Relaxed crystal structures

MoAlSi (P3212), no spin, relaxed in r2SCAN:
{"group": "P3_212", "cell": {"a": 4.729, "c": 6.581}, "sites": [["Mo", "3a", 0.5057, 0.4943, "2/3"], ["Al", "3a", 0.1664, 0.8336, "2/3"], ["Si", "3a", 0.8383, 0.1617, "2/3"]]}

CrAlSi (P3212), relaxed in r2SCAN:
{"group": "P3_212", "cell": {"a": 4.539, "c": 6.423}, "sites": [["Cr", "3a", 0.5045, 0.4955, "2/3"], ["Al", "3a", 0.1666, 0.8334, "2/3"], ["Si", "3a", 0.8328, 0.1672, "2/3"]]}

CrAlSi (P3212), no spin, relaxed in r2SCAN:
{"group": "P3_212", "cell": {"a": 4.528, "c": 6.364}, "sites": [["Cr", "3a", 0.508, 0.492, "2/3"], ["Al", "3a", 0.1707, 0.8293, "2/3"], ["Si", "3a", 0.8359, 0.1641, "2/3"]]}

CrAlSi (P4/nmm), relaxed in r2SCAN:
{"group": "P4/nmm", "origin": 2, "cell": {"a": 3.062, "c": 8.155}, "sites": [["Cr", "2c", 0.25, 0.25, 0.2744], ["Al", "2c", 0.25, 0.25, 0.902], ["Si", "2c", 0.25, 0.25, 0.5834]]}

CrAlSi (P4/mmm), relaxed in r2SCAN:
{"group": "P4/mmm", "cell": {"a": 3.054, "c": 16.455}, "sites": [["Cr", "1a", 0, 0, 0], ["Si", "2h", 0.5, 0.5, 0.0747], ["Si", "2g", 0, 0, 0.1564], ["Cr", "2h", 0.5, 0.5, 0.2258], ["Al", "2g", 0, 0, 0.3133], ["Al", "2h", 0.5, 0.5, 0.4122], ["Cr", "1b", 0, 0, 0.5]]}
